Relaxed structures: Cmcm Al2TiO5(010) on Fd-3m Ge(111)

2 cells of Al2TiO5(010) on 5 of Ge(111), with [100] along [1-21]; the film is strained by +3.7% and −3.5% in the plane and +0.5% along its normal. The learned potential PET-MAD placed the film on the substrate, for up to three pairs of terminations. DFT then relaxed up to 6 Å on each side of the interface, with the rest of the substrate held and the rest of the film rigid, and the same atoms of each slab alone.

The interface (32 Al, 70 Ge, 5 H, 80 O and 16 Ti atoms), relaxed in r2SCAN+rVV10:
203
Lattice="0 6.9296 0 -10.002 -3.4648 0 0 0 56" pbc="T T F"
H -7.991 -2.309 7.146
H -9.992 1.156 7.146
H -5.991 1.156 7.146
H -1.99 1.156 7.146
H -3.99 4.621 7.146
Ge -7.993 -2.308 8.688
Ge -9.993 1.157 8.688
Ge -5.992 1.157 8.688
Ge -1.992 1.157 8.688
Ge -3.992 4.622 8.688
Ge -9.994 -1.153 9.467
Ge -5.993 -1.153 9.467
Ge -7.994 2.312 9.467
Ge -3.993 2.312 9.467
Ge -1.992 5.776 9.467
Ge -9.995 -1.154 11.912
Ge -5.994 -1.154 11.912
Ge -7.994 2.31 11.912
Ge -3.993 2.311 11.912
Ge -1.993 5.775 11.912
Ge -7.995 0 12.734
Ge -3.994 0 12.734
Ge -9.995 3.465 12.734
Ge -5.994 3.465 12.734
Ge -1.993 3.465 12.734
Ge -8.002 0 15.183
Ge -4.001 0 15.183
Ge 0 0 15.183
Ge -6.001 3.465 15.183
Ge -2 3.465 15.183
Ge -8.002 -2.31 16
Ge -6.001 1.155 16
Ge -2 1.155 16
Ge -4.001 4.62 16
Ge 0 4.62 16
Ge -8.002 -2.31 18.45
Ge -6.001 1.155 18.45
Ge -2 1.155 18.45
Ge -4.001 4.62 18.45
Ge 0 4.62 18.45
Ge -6.001 -1.155 19.266
Ge -8.002 2.31 19.266
Ge -4.001 2.31 19.266
Ge 0 2.31 19.266
Ge -2 5.775 19.266
Ge -6.001 -1.155 21.716
Ge -8.002 2.31 21.716
Ge -4.001 2.31 21.716
Ge 0 2.31 21.716
Ge -2 5.775 21.716
Ge -8.002 0 22.533
Ge -4.001 0 22.533
Ge 0 0 22.533
Ge -6.001 3.465 22.533
Ge -2 3.465 22.533
Ge -8.018 0.002 24.971
Ge -3.977 -0.002 24.979
Ge -0.045 0.001 24.985
Ge -5.989 3.473 24.972
Ge -2.019 3.485 25.011
Ge -8.021 -2.328 25.729
Ge -5.99 1.144 25.712
Ge -9.995 1.164 25.824
Ge -2.015 1.192 25.866
Ge -4.023 4.643 25.867
Ge -5.874 1.195 28.123
Ge -8.044 -2.34 28.164
Ge -2.096 1.156 28.346
Ge -4.031 4.584 28.347
Ge -0.017 4.7 28.288
Ge -6.121 -1.102 28.918
Ge -0.005 2.333 28.94
Ge -7.844 2.299 28.995
Ge -2.069 5.786 29.182
Ge -4.043 2.328 29.308
O -7.041 2.388 30.738
O -9.797 -1.083 30.82
O -6.578 -1.038 30.77
O -9.518 2.526 30.922
Al -5.396 2.396 31.535
Al -1.202 5.877 31.489
Al -5.167 -1.062 31.946
Ti -8.18 -1.06 31.986
Al -1.228 2.403 31.981
O -4.972 0.741 32.109
O -5.002 4.063 32.1
O -1.415 0.582 32.223
Ti -8.318 2.424 32.234
O -1.351 4.231 32.213
O -3.418 -1.067 32.699
O -2.968 2.417 32.728
O -8.097 -2.715 32.867
O -8.176 0.607 32.866
O -6.443 2.396 33.27
O -6.311 -1.048 33.363
O -0.079 2.39 33.394
Ti -3.269 0.684 33.457
O -9.859 2.42 33.513
Ti -3.258 4.132 33.477
Al -6.332 4.118 33.834
Al -0.27 0.649 33.898
Al -6.324 0.695 33.851
Al -0.215 4.159 33.871
O -1.926 0.619 34.744
O -4.623 0.732 34.711
O -4.624 4.083 34.707
O -1.902 4.196 34.731
O -6.928 4.127 35.547
O -9.606 -2.749 35.573
O -9.599 0.633 35.569
O -6.928 0.687 35.55
Al -5.249 0.674 36.452
Al -1.28 0.676 36.451
Al -5.249 4.139 36.452
Al -1.28 4.14 36.451
Ti -8.267 -2.788 36.837
Ti -8.267 0.676 36.837
O -5.083 -1.058 36.935
O -5.083 2.406 36.935
O -1.446 2.408 36.934
O -1.446 5.873 36.934
O -3.267 0.673 37.38
O -3.267 4.138 37.38
O -8.27 -1.057 37.615
O -8.27 2.408 37.615
O -6.449 0.675 38.063
O -0.083 0.674 38.063
O -6.449 4.14 38.063
O -0.083 4.139 38.063
Ti -3.265 -1.06 38.158
Ti -3.265 2.404 38.158
Al -6.283 -1.056 38.545
Al -6.283 2.409 38.545
Al -0.248 2.408 38.543
Al -0.248 5.872 38.543
O -4.601 -1.09 39.437
O -4.601 2.374 39.437
O -1.931 2.443 39.439
O -1.931 5.908 39.439
O -9.602 -1.09 40.247
O -6.93 -1.024 40.248
O -9.602 2.374 40.247
O -6.93 2.441 40.248
Al -5.249 -1.059 41.141
Al -5.249 2.406 41.141
Al -1.28 2.408 41.141
Al -1.28 5.873 41.141
Ti -8.267 -1.056 41.526
Ti -8.267 2.409 41.526
O -5.083 0.674 41.625
O -1.446 0.675 41.623
O -5.083 4.139 41.625
O -1.446 4.14 41.623
O -3.267 -1.059 42.069
O -3.267 2.405 42.069
O -8.27 -2.789 42.304
O -8.27 0.676 42.304
O -6.449 -1.057 42.752
Ti -3.265 0.672 42.848
O -6.449 2.408 42.752
O -0.083 2.407 42.753
Ti -3.265 4.137 42.848
O -0.083 5.871 42.753
Al -6.283 0.676 43.234
Al -0.248 0.675 43.232
Al -6.283 4.141 43.234
Al -0.248 4.14 43.232
O -4.588 0.675 44.1
O -1.944 0.674 44.099
O -4.588 4.14 44.1
O -1.944 4.138 44.099
O -9.649 -2.789 44.978
O -9.649 0.676 44.978
O -6.883 0.676 44.98
O -6.883 4.141 44.98
Al -5.113 0.675 45.809
Al -1.413 0.674 45.807
Al -5.113 4.14 45.809
Al -1.413 4.139 45.807
Ti -8.267 -2.79 46.2
Ti -8.267 0.675 46.2
O -5.159 -1.057 46.269
O -5.159 2.408 46.269
O -1.376 2.407 46.263
O -1.376 5.871 46.263
O -3.269 0.677 46.801
O -3.269 4.142 46.801
O -8.27 -1.058 46.956
O -8.27 2.407 46.956
O -9.98 -2.79 47.642
O -9.98 0.674 47.642
O -6.565 0.675 47.652
O -6.565 4.14 47.652
Al -6.156 -1.057 47.813
Ti -3.269 -1.056 47.794
Al -6.156 2.408 47.813
Ti -3.269 2.409 47.794
Al -0.381 2.406 47.809
Al -0.381 5.871 47.809
O -4.701 -1.054 48.823
O -4.701 2.411 48.823
O -1.835 2.409 48.822
O -1.835 5.874 48.822

The strained slab of Cmcm Al2TiO5(010) alone (32 Al, 80 O and 16 Ti atoms), relaxed in r2SCAN+rVV10:
128
Lattice="0 6.9296 0 -10.002 -3.4648 0 0 0 32" pbc="T T F"
O -9.665 2.429 6.986
O -6.915 2.429 6.986
O -9.772 -1.037 7.083
O -6.809 -1.036 7.084
Al -5.503 2.429 7.999
Al -1.076 5.894 7.998
Ti -8.291 -1.036 8.051
Al -5.327 -1.036 8.106
Ti -8.291 2.429 8.086
Al -1.253 2.428 8.104
O -1.582 0.634 8.234
O -4.999 0.758 8.238
O -4.999 4.099 8.237
O -1.58 4.223 8.236
O -3.491 -1.036 8.924
O -3.088 2.429 8.924
O -8.29 -2.745 9.063
O -8.292 0.673 9.062
O -6.354 -1.036 9.623
O -6.459 2.428 9.573
O -0.225 2.428 9.622
O -0.121 5.894 9.572
Ti -3.288 0.696 9.661
Ti -3.289 4.161 9.661
Al -6.428 0.698 10.057
Al -0.147 0.694 10.057
Al -6.43 4.159 10.057
Al -0.148 4.163 10.056
O -1.911 0.645 10.894
O -4.666 0.747 10.894
O -4.666 4.109 10.894
O -1.911 4.212 10.894
O -9.612 -2.767 11.761
O -9.612 0.696 11.761
O -6.967 0.695 11.762
O -6.967 4.161 11.762
Al -5.272 0.695 12.637
Al -1.304 0.696 12.636
Al -5.272 4.159 12.637
Al -1.304 4.161 12.636
Ti -8.29 -2.768 13.022
Ti -8.29 0.697 13.022
O -5.106 -1.038 13.12
O -5.106 2.427 13.12
O -1.469 2.429 13.119
O -1.469 5.893 13.119
O -3.29 0.694 13.565
O -3.29 4.159 13.565
O -8.293 -1.036 13.8
O -8.293 2.429 13.8
O -6.472 0.696 14.248
O -0.106 0.695 14.248
O -6.472 4.161 14.248
O -0.106 4.16 14.248
Ti -3.288 -1.04 14.343
Ti -3.288 2.425 14.343
Al -6.306 -1.036 14.73
Al -6.306 2.429 14.73
Al -0.271 2.428 14.728
Al -0.271 5.893 14.728
O -4.625 -1.07 15.622
O -4.625 2.395 15.622
O -1.954 2.464 15.624
O -1.954 5.929 15.624
O -9.626 -1.07 16.432
O -6.953 -1.003 16.433
O -9.626 2.395 16.432
O -6.953 2.462 16.433
Al -5.272 -1.038 17.326
Al -5.272 2.427 17.326
Al -1.304 2.429 17.326
Al -1.304 5.894 17.326
Ti -8.29 -1.035 17.711
Ti -8.29 2.429 17.711
O -5.106 0.695 17.81
O -1.469 0.696 17.808
O -5.106 4.159 17.81
O -1.469 4.161 17.808
O -3.29 -1.039 18.254
O -3.29 2.426 18.254
O -8.293 -2.768 18.489
O -8.293 0.696 18.489
O -6.472 -1.037 18.937
O -6.472 2.428 18.937
O -0.106 2.427 18.938
O -0.106 5.892 18.938
Ti -3.288 0.693 19.033
Ti -3.288 4.157 19.033
Al -6.306 0.697 19.419
Al -0.271 0.696 19.417
Al -6.306 4.162 19.419
Al -0.271 4.161 19.417
O -4.611 0.696 20.285
O -1.967 0.694 20.284
O -4.611 4.16 20.285
O -1.967 4.159 20.284
O -9.673 -2.768 21.163
O -9.673 0.697 21.163
O -6.906 0.697 21.165
O -6.906 4.161 21.165
Al -5.136 0.696 21.994
Al -1.436 0.695 21.992
Al -5.136 4.161 21.994
Al -1.436 4.16 21.992
Ti -8.29 -2.769 22.385
Ti -8.29 0.696 22.385
O -1.399 2.427 22.448
O -1.399 5.892 22.448
O -5.182 -1.036 22.454
O -5.182 2.429 22.454
O -3.293 0.697 22.986
O -3.293 4.162 22.986
O -8.293 -1.037 23.141
O -8.293 2.428 23.141
O -6.588 0.696 23.837
O -0.001 0.695 23.827
O -6.588 4.161 23.837
O -0.001 4.16 23.827
Al -6.179 -1.036 23.998
Ti -3.292 -1.035 23.979
Al -6.179 2.429 23.998
Ti -3.292 2.429 23.979
Al -0.404 2.427 23.993
Al -0.404 5.892 23.993
O -4.724 -1.033 25.008
O -4.724 2.432 25.008
O -1.858 2.43 25.006
O -1.858 5.895 25.006
